Relaxed structures from a DFT study of interstitial F in HfZrO4 (P-1)

They can include metastable forms and reference structures, such as a clean host or a free molecule. Learned potentials proposed many of the starting structures, and made any amorphous part.

A periodic cell (FHf12O48Zr12, charge +1), relaxed in HSE06:
73
Lattice="-6.0065 5.1987 -5.2178 -6.0416 -5.2094 -5.2139 -3.3502 0.0228 10.493" pbc="T T T"
O -8.54 -0.883 -6.97
Zr -10.251 0.219 -6.666
Hf -7.341 -2.387 -6.255
Hf -7.353 2.782 -6.241
O -9.075 1.724 -5.938
O -10.893 -1.255 -5.254
O -6.147 -3.935 -5.079
O -11.403 1.281 -5.003
O -6.231 1.262 -5.048
O -8.071 -1.731 -4.362
O -8.066 3.477 -4.34
Hf -9.808 -2.81 -4.061
Hf -4.701 -2.771 -3.995
Hf -9.792 2.4 -4.047
Zr -12.006 -0.221 -3.632
Zr -6.907 -0.205 -3.645
O -8.61 0.884 -3.349
O -5.303 3.874 -2.674
O -10.48 -1.323 -2.649
O -5.315 -1.326 -2.645
O -5.814 -3.833 -2.423
O -10.871 1.379 -2.38
O -5.782 1.356 -2.426
O -7.632 -0.856 -1.769
O -2.508 -0.882 -1.76
O -12.8 -0.812 -1.734
O -7.592 4.363 -1.712
Zr -14.585 0.114 -1.483
Zr -9.33 0.236 -1.436
Zr -4.206 0.237 -1.441
Hf -6.453 -2.342 -1.005
Hf -6.428 2.82 -1.011
O -8.192 -3.393 -0.745
O -8.16 1.747 -0.716
O -3.003 1.726 -0.732
O -4.87 -1.263 -0.026
O -10.034 -1.241 -0.028
O -10.463 1.304 0.227
O -5.322 1.274 0.184
O -7.25 -1.605 0.804
O -12.353 -1.685 0.883
O -7.101 3.388 0.917
Hf -8.975 -2.725 1.12
Hf -8.868 2.371 1.198
O -8.093 -4.79 1.521
Zr -11.161 -0.185 1.633
Zr -5.999 -0.207 1.598
Zr -0.869 -0.208 1.581
O -12.854 0.934 1.941
O -7.712 0.877 1.924
O -2.569 0.9 1.877
O -7.48 -3.73 2.31
O -9.59 -1.326 2.591
O -4.403 -1.308 2.595
O -9.581 3.827 2.629
O -10.064 -3.854 2.815
O -10.027 1.338 2.843
O -4.891 1.371 2.799
O -6.751 -0.943 3.487
Zr -8.448 0.221 3.807
Zr -3.295 0.282 3.782
Hf -5.429 -2.307 4.234
Hf -5.567 2.839 4.209
O -7.275 1.749 4.505
F -7.15 -3.541 4.652
O -9.092 -1.274 5.213
O -3.954 -1.222 5.208
O -9.122 3.947 5.201
O -4.491 1.321 5.399
O -6.309 -1.699 6.091
Hf -8.016 2.414 6.414
Zr -5.137 -0.181 6.832
O -6.831 0.909 7.133

A periodic cell (FHf12O48Zr12, net moment 1 μB), relaxed in HSE06:
73
Lattice="-6.0065 5.1987 -5.2178 -6.0416 -5.2094 -5.2139 -3.3502 0.0228 10.493" pbc="T T T"
O -8.623 -0.902 -7.077
Zr -10.332 0.187 -6.662
Hf -7.39 -2.399 -6.327
Hf -7.343 2.808 -6.319
O -9.031 1.645 -5.962
O -10.958 -1.291 -5.295
O -6.357 -3.898 -5.122
O -11.394 1.254 -5.08
O -6.245 1.26 -5.091
O -8.149 -1.703 -4.441
O -8.119 3.484 -4.417
Hf -9.841 -2.824 -4.11
Hf -9.829 2.395 -4.098
Zr -6.941 -0.218 -3.699
Zr -12.081 -0.234 -3.648
O -8.647 0.887 -3.385
O -5.376 -1.375 -2.752
O -10.48 -1.344 -2.695
O -5.319 3.846 -2.708
O -5.796 -3.898 -2.504
O -5.824 1.335 -2.481
O -10.958 1.356 -2.469
O -7.665 -0.877 -1.784
O -2.546 -0.91 -1.829
O -7.629 4.325 -1.792
O -12.764 -0.843 -1.724
Zr -9.394 0.222 -1.49
Zr -4.244 0.206 -1.525
Zr -14.469 0.26 -1.409
Hf -6.485 -2.39 -1.088
Hf -6.482 2.795 -1.067
O -8.195 -3.475 -0.772
O -8.216 1.734 -0.774
O -3.073 1.724 -0.808
O -10.024 -1.255 -0.076
O -4.909 -1.288 -0.127
O -5.371 1.266 0.129
O -10.56 1.282 0.165
F -13.464 0.315 0.726
O -7.208 -1.747 0.836
O -7.211 3.457 0.842
O -12.255 -1.843 0.906
Hf -8.944 -2.819 1.136
Hf -8.953 2.397 1.127
Zr -6.045 -0.2 1.525
Zr -0.886 -0.218 1.508
Zr -11.187 -0.221 1.578
O -7.787 -4.36 1.834
O -7.757 0.876 1.809
O -2.598 0.89 1.82
O -12.588 1.373 2.335
O -9.624 -1.312 2.523
O -4.452 -1.333 2.504
O -9.573 3.876 2.54
O -4.91 1.357 2.745
O -10.082 -3.843 2.768
O -10.01 1.357 2.785
O -6.717 -0.766 3.439
Zr -8.468 0.248 3.744
Zr -3.337 0.228 3.719
Hf -5.594 -2.342 4.13
Hf -5.547 2.814 4.172
O -7.426 -3.214 4.261
O -7.305 1.782 4.449
O -4.007 -1.255 5.131
O -9.17 -1.242 5.148
O -9.181 3.924 5.141
O -4.459 1.274 5.36
O -6.355 -1.67 5.999
Hf -8.061 -2.771 6.286
Hf -8.025 2.401 6.368
Zr -5.129 -0.209 6.778
O -6.876 0.861 7.065

A periodic cell (FHf12O48Zr12, charge -1), relaxed in HSE06:
73
Lattice="-6.0065 5.1987 -5.2178 -6.0416 -5.2094 -5.2139 -3.3502 0.0228 10.493" pbc="T T T"
O -8.588 -0.951 -7.056
Zr -10.265 0.189 -6.728
Hf -7.431 -2.455 -6.325
Hf -7.35 2.795 -6.314
O -9.092 1.7 -6.014
O -10.934 -1.297 -5.326
O -6.258 -3.986 -5.069
O -11.388 1.258 -5.073
O -6.391 1.3 -5.129
O -8.165 -1.704 -4.406
O -8.141 3.511 -4.44
Hf -9.826 -2.848 -4.051
Hf -9.816 2.373 -4.113
Zr -12.06 -0.221 -3.682
Zr -6.893 -0.249 -3.733
O -8.606 0.894 -3.378
O -5.355 -1.394 -2.719
O -10.48 -1.342 -2.693
O -5.343 3.793 -2.743
O -5.828 -3.895 -2.462
O -10.926 1.345 -2.459
O -5.771 1.281 -2.487
O -7.655 -0.905 -1.806
O -2.587 -0.921 -1.846
O -12.756 -0.818 -1.785
O -7.641 4.282 -1.779
Zr -9.349 0.214 -1.496
Zr -4.226 0.248 -1.464
Zr -14.493 0.213 -1.448
Hf -6.473 -2.398 -1.068
Hf -6.448 2.794 -1.07
O -8.161 1.701 -0.751
O -8.195 -3.495 -0.742
O -2.994 1.591 -0.581
O -10.02 -1.271 -0.088
O -4.921 -1.275 -0.093
O -10.479 1.258 0.152
O -5.376 1.268 0.16
O -12.373 -1.671 0.78
O -7.226 -1.731 0.833
O -7.2 3.464 0.837
Hf -8.949 -2.822 1.139
Hf -8.929 2.38 1.143
Zr -0.888 -0.257 1.527
Zr -11.156 -0.228 1.555
Zr -6.049 -0.231 1.561
O -7.746 -4.32 1.838
O -12.889 0.863 1.868
O -7.758 0.854 1.858
O -2.576 0.896 1.915
O -9.606 -1.338 2.516
O -4.457 -1.345 2.52
O -9.601 3.882 2.529
O -9.998 -3.866 2.805
O -10.062 1.347 2.769
O -4.921 1.339 2.775
O -6.759 -0.881 3.473
Zr -8.475 0.211 3.812
Zr -3.34 0.214 3.755
Hf -5.569 2.854 4.144
Hf -5.565 -2.391 4.187
O -7.361 1.913 4.311
O -7.298 -3.466 4.471
O -9.271 -1.372 5.091
O -3.999 -1.27 5.138
O -9.144 3.934 5.146
O -4.499 1.283 5.386
F -7.724 0.173 5.855
O -6.251 -1.818 6.116
Hf -7.967 2.31 6.323
Hf -8.051 -2.823 6.363
Zr -5.196 -0.187 6.818
O -6.542 1.298 7.442

A periodic cell (FHf12O48Zr12, net moment 1 μB), relaxed in HSE06:
73
Lattice="-6.0065 5.1987 -5.2178 -6.0416 -5.2094 -5.2139 -3.3502 0.0228 10.493" pbc="T T T"
O -8.574 -0.944 -7.045
Zr -10.267 0.181 -6.733
Hf -7.373 -2.418 -6.301
Hf -7.38 2.783 -6.322
O -9.1 1.697 -6.015
O -10.936 -1.307 -5.333
O -6.261 -3.965 -5.079
O -11.393 1.244 -5.075
O -6.363 1.299 -5.125
O -8.138 -1.73 -4.406
O -8.136 3.492 -4.44
Hf -9.839 -2.832 -4.091
Hf -9.818 2.358 -4.105
Zr -12.069 -0.229 -3.681
Zr -6.897 -0.241 -3.7
O -8.61 0.877 -3.38
O -10.479 -1.356 -2.704
O -5.344 -1.392 -2.694
O -5.359 3.812 -2.749
O -5.838 -3.894 -2.468
O -10.931 1.331 -2.462
O -5.762 1.29 -2.491
O -2.585 -0.912 -1.859
O -7.648 -0.905 -1.791
O -12.753 -0.812 -1.776
O -7.648 4.295 -1.784
Zr -14.488 0.225 -1.459
Zr -9.356 0.2 -1.493
Zr -4.281 0.181 -1.433
Hf -6.49 -2.423 -1.058
Hf -6.459 2.792 -1.078
O -8.219 -3.494 -0.759
O -8.165 1.697 -0.759
O -3.022 1.642 -0.728
O -10.03 -1.287 -0.078
O -4.926 -1.296 -0.074
O -10.479 1.245 0.15
O -5.372 1.242 0.152
O -7.226 -1.759 0.849
O -12.384 -1.683 0.788
O -7.193 3.442 0.837
Hf -8.963 -2.825 1.135
Hf -8.915 2.352 1.137
Zr -0.916 -0.234 1.525
Zr -11.158 -0.234 1.569
Zr -6.052 -0.245 1.576
O -7.775 -4.341 1.831
O -7.764 0.826 1.851
O -12.893 0.85 1.865
O -2.613 0.881 1.854
O -9.594 -1.351 2.546
O -4.458 -1.361 2.53
O -9.588 3.863 2.527
O -10.042 -3.871 2.797
O -10.061 1.339 2.772
O -4.928 1.341 2.76
O -6.743 -0.864 3.502
Zr -3.358 0.211 3.735
Zr -8.454 0.232 3.814
Hf -5.575 2.843 4.14
Hf -5.566 -2.411 4.184
O -7.39 1.936 4.293
O -7.315 -3.452 4.463
O -9.209 -1.312 5.143
O -3.991 -1.279 5.146
O -9.154 3.938 5.148
O -4.518 1.258 5.383
F -7.574 0.275 5.996
O -6.236 -1.839 6.121
Hf -8.055 2.418 6.279
Hf -8.04 -2.824 6.377
Zr -5.116 -0.259 6.791
O -6.558 1.307 7.453

A periodic cell (FHf12O48Zr12, charge +1), relaxed in DD-RSH-CAM:
73
Lattice="-6.0065 5.1987 -5.2178 -6.0416 -5.2094 -5.2139 -3.3502 0.0228 10.493" pbc="T T T"
O -8.556 -0.905 -6.996
Zr -10.244 0.219 -6.668
Hf -7.345 -2.385 -6.256
Hf -7.357 2.783 -6.246
O -9.06 1.701 -5.916
O -10.905 -1.257 -5.266
O -6.133 -3.935 -5.069
O -11.39 1.282 -4.993
O -6.22 1.266 -5.038
O -8.087 -1.706 -4.387
O -8.081 3.499 -4.366
Hf -9.803 -2.809 -4.061
Hf -4.697 -2.767 -3.998
Hf -9.788 2.399 -4.047
Zr -12.014 -0.224 -3.633
Zr -6.915 -0.204 -3.644
O -8.593 0.909 -3.323
O -10.495 -1.323 -2.656
O -5.331 -1.326 -2.655
O -5.319 3.878 -2.683
O -5.795 -3.834 -2.418
O -10.857 1.377 -2.371
O -5.766 1.353 -2.417
O -7.649 -0.882 -1.791
O -2.527 -0.906 -1.785
O -12.813 -0.833 -1.751
O -7.61 4.339 -1.737
Zr -14.582 0.111 -1.486
Zr -9.323 0.234 -1.435
Zr -4.201 0.237 -1.44
Hf -6.458 -2.343 -1.007
Hf -6.434 2.819 -1.012
O -8.178 -3.415 -0.719
O -8.147 1.721 -0.693
O -2.987 1.703 -0.708
O -10.038 -1.25 -0.032
O -4.884 -1.265 -0.034
O -10.456 1.307 0.234
O -5.31 1.276 0.194
O -7.259 -1.595 0.79
O -12.364 -1.663 0.861
O -7.117 3.409 0.892
Hf -8.966 -2.726 1.126
Hf -8.865 2.372 1.198
O -8.083 -4.769 1.541
Zr -11.164 -0.187 1.633
Zr -6.007 -0.207 1.599
Zr -0.876 -0.21 1.581
O -7.695 0.901 1.947
O -2.552 0.925 1.899
O -12.838 0.956 1.956
O -7.477 -3.744 2.326
O -9.603 -1.324 2.583
O -4.42 -1.306 2.586
O -9.593 3.835 2.619
O -10.05 -3.856 2.824
O -4.875 1.37 2.808
O -10.011 1.335 2.851
O -6.763 -0.955 3.466
Zr -8.44 0.223 3.809
Zr -3.29 0.283 3.78
Hf -5.442 -2.306 4.228
Hf -5.568 2.838 4.211
O -7.259 1.729 4.531
F -7.148 -3.546 4.661
O -9.107 -1.273 5.205
O -3.969 -1.223 5.196
O -9.134 3.945 5.191
O -4.475 1.325 5.411
O -6.321 -1.679 6.069
Hf -8.01 2.413 6.416
Zr -5.142 -0.182 6.833
O -6.813 0.932 7.158

A periodic cell (FHf12O48Zr12, net moment 1 μB), relaxed in DD-RSH-CAM:
73
Lattice="-6.0065 5.1987 -5.2178 -6.0416 -5.2094 -5.2139 -3.3502 0.0228 10.493" pbc="T T T"
O -8.621 -0.909 -7.099
Zr -10.306 0.198 -6.65
Hf -7.396 -2.401 -6.329
Hf -7.355 2.811 -6.307
O -9.043 1.661 -5.942
O -10.963 -1.286 -5.304
O -6.347 -3.891 -5.118
O -11.383 1.256 -5.067
O -6.237 1.264 -5.08
O -8.16 -1.678 -4.463
O -8.13 3.507 -4.434
Hf -9.832 -2.824 -4.108
Hf -9.818 2.392 -4.1
Zr -12.084 -0.233 -3.65
Zr -6.947 -0.217 -3.698
O -8.626 0.911 -3.352
O -5.392 -1.37 -2.763
O -10.497 -1.345 -2.701
O -5.334 3.846 -2.713
O -5.774 -3.901 -2.493
O -5.81 1.331 -2.467
O -10.945 1.35 -2.456
O -2.56 -0.926 -1.85
O -7.684 -0.906 -1.811
O -7.647 4.301 -1.818
O -12.777 -0.86 -1.736
Zr -9.384 0.223 -1.489
Zr -4.239 0.208 -1.52
Zr -14.466 0.257 -1.405
Hf -6.488 -2.391 -1.087
Hf -6.482 2.8 -1.064
O -8.197 1.71 -0.75
O -3.061 1.706 -0.787
O -8.177 -3.505 -0.747
O -10.035 -1.259 -0.083
O -4.926 -1.285 -0.136
O -5.359 1.272 0.143
O -10.543 1.276 0.168
F -13.467 0.332 0.735
O -7.223 -1.724 0.813
O -7.223 3.48 0.824
O -12.264 -1.836 0.887
Hf -8.933 -2.829 1.136
Hf -8.95 2.397 1.128
Zr -6.053 -0.2 1.526
Zr -0.885 -0.216 1.514
Zr -11.171 -0.244 1.56
O -7.744 0.904 1.84
O -2.577 0.917 1.847
O -7.773 -4.348 1.856
O -12.587 1.344 2.272
O -9.633 -1.316 2.51
O -4.472 -1.328 2.495
O -9.6 3.869 2.53
O -10.07 -3.849 2.775
O -10.007 1.354 2.796
O -4.893 1.355 2.756
O -6.736 -0.788 3.415
Zr -3.332 0.225 3.719
Zr -8.463 0.254 3.745
Hf -5.602 -2.338 4.125
Hf -5.553 2.81 4.174
O -7.43 -3.223 4.266
O -7.295 1.758 4.469
O -4.021 -1.262 5.122
O -9.178 -1.244 5.142
O -9.187 3.933 5.144
O -4.445 1.273 5.365
O -6.363 -1.655 5.985
Hf -8.071 -2.757 6.272
Hf -8.024 2.4 6.372
Zr -5.137 -0.209 6.778
O -6.863 0.883 7.092

A periodic cell (FHf12O48Zr12, charge -1), relaxed in DD-RSH-CAM:
73
Lattice="-6.0065 5.1987 -5.2178 -6.0416 -5.2094 -5.2139 -3.3502 0.0228 10.493" pbc="T T T"
O -8.599 -0.963 -7.071
Zr -10.259 0.194 -6.727
Hf -7.434 -2.449 -6.328
Hf -7.353 2.791 -6.315
O -9.081 1.684 -5.99
O -10.948 -1.294 -5.337
O -6.244 -3.983 -5.06
O -11.378 1.261 -5.06
O -6.381 1.309 -5.119
O -8.151 3.529 -4.46
O -8.18 -1.686 -4.431
Hf -9.822 -2.846 -4.051
Hf -9.812 2.375 -4.11
Zr -12.068 -0.221 -3.68
Zr -6.901 -0.249 -3.729
O -8.594 0.913 -3.358
O -5.357 3.793 -2.752
O -5.378 -1.4 -2.73
O -10.495 -1.337 -2.701
O -5.815 -3.901 -2.452
O -5.757 1.277 -2.478
O -10.91 1.342 -2.449
O -2.598 -0.935 -1.865
O -7.674 -0.927 -1.828
O -12.772 -0.841 -1.806
O -7.659 4.262 -1.805
Zr -9.343 0.217 -1.495
Zr -4.217 0.246 -1.467
Zr -14.486 0.214 -1.446
Hf -6.476 -2.397 -1.071
Hf -6.454 2.795 -1.074
O -8.182 -3.515 -0.721
O -8.147 1.681 -0.729
O -2.983 1.58 -0.574
O -10.032 -1.272 -0.096
O -4.932 -1.275 -0.102
O -10.466 1.259 0.161
O -5.359 1.271 0.163
O -12.377 -1.66 0.772
O -7.238 -1.71 0.81
O -7.214 3.485 0.813
Hf -8.944 -2.821 1.14
Hf -8.924 2.376 1.147
Zr -0.891 -0.259 1.526
Zr -11.16 -0.226 1.559
Zr -6.056 -0.23 1.561
O -7.732 -4.295 1.863
O -12.872 0.882 1.892
O -7.742 0.872 1.88
O -2.561 0.915 1.93
O -9.621 -1.34 2.507
O -4.474 -1.342 2.511
O -9.614 3.885 2.522
O -9.989 -3.866 2.815
O -10.045 1.345 2.781
O -4.904 1.34 2.781
O -6.772 -0.899 3.458
Zr -8.464 0.217 3.82
Zr -3.336 0.217 3.752
Hf -5.572 2.855 4.143
Hf -5.568 -2.393 4.187
O -7.352 1.907 4.331
O -7.287 -3.487 4.493
O -9.28 -1.365 5.089
O -4.005 -1.273 5.125
O -9.158 3.936 5.136
O -4.486 1.281 5.397
F -7.734 0.174 5.853
O -6.254 -1.806 6.096
Hf -7.961 2.306 6.329
Hf -8.042 -2.823 6.368
Zr -5.198 -0.195 6.817
O -6.548 1.28 7.434

A periodic cell (FHf12O48Zr12, net moment 1 μB), relaxed in DD-RSH-CAM:
73
Lattice="-6.0065 5.1987 -5.2178 -6.0416 -5.2094 -5.2139 -3.3502 0.0228 10.493" pbc="T T T"
O -8.589 -0.963 -7.064
Zr -10.262 0.181 -6.731
Hf -7.379 -2.417 -6.299
Hf -7.387 2.782 -6.325
O -9.089 1.679 -5.992
O -10.949 -1.308 -5.344
O -6.248 -3.962 -5.068
O -11.382 1.248 -5.063
O -6.359 1.31 -5.117
O -8.151 3.514 -4.464
O -8.15 -1.707 -4.428
Hf -9.832 -2.834 -4.094
Hf -9.814 2.358 -4.102
Zr -12.075 -0.23 -3.682
Zr -6.898 -0.241 -3.698
O -8.593 0.899 -3.357
O -5.377 3.815 -2.761
O -10.494 -1.353 -2.713
O -5.361 -1.392 -2.698
O -5.823 -3.899 -2.457
O -10.915 1.327 -2.453
O -5.743 1.287 -2.483
O -2.598 -0.925 -1.886
O -7.665 -0.927 -1.813
O -12.772 -0.834 -1.8
O -7.666 4.272 -1.81
Zr -14.485 0.228 -1.459
Zr -9.35 0.2 -1.493
Zr -4.274 0.181 -1.428
Hf -6.495 -2.424 -1.058
Hf -6.462 2.793 -1.082
O -8.206 -3.517 -0.735
O -3.015 1.627 -0.713
O -8.149 1.673 -0.737
O -10.041 -1.288 -0.086
O -4.937 -1.295 -0.084
O -10.466 1.245 0.16
O -5.36 1.24 0.16
O -12.394 -1.667 0.774
O -7.241 -1.738 0.828
O -7.207 3.463 0.812
Hf -8.962 -2.825 1.138
Hf -8.908 2.345 1.138
Zr -0.922 -0.233 1.523
Zr -11.161 -0.238 1.572
Zr -6.059 -0.246 1.578
O -7.759 -4.316 1.855
O -7.747 0.845 1.877
O -12.874 0.872 1.891
O -2.596 0.903 1.878
O -9.608 -1.351 2.54
O -4.474 -1.359 2.522
O -9.602 3.862 2.516
O -10.033 -3.874 2.806
O -10.046 1.335 2.783
O -4.912 1.339 2.768
O -6.757 -0.884 3.487
Zr -3.353 0.212 3.735
Zr -8.445 0.236 3.825
Hf -5.577 2.846 4.139
Hf -5.569 -2.414 4.183
O -7.381 1.929 4.311
O -7.302 -3.476 4.486
O -9.218 -1.308 5.141
O -4 -1.284 5.136
O -9.167 3.935 5.137
O -4.505 1.255 5.392
F -7.583 0.29 6.003
O -6.243 -1.825 6.098
Hf -8.058 2.424 6.273
Hf -8.035 -2.823 6.382
Zr -5.113 -0.269 6.783
O -6.552 1.309 7.446
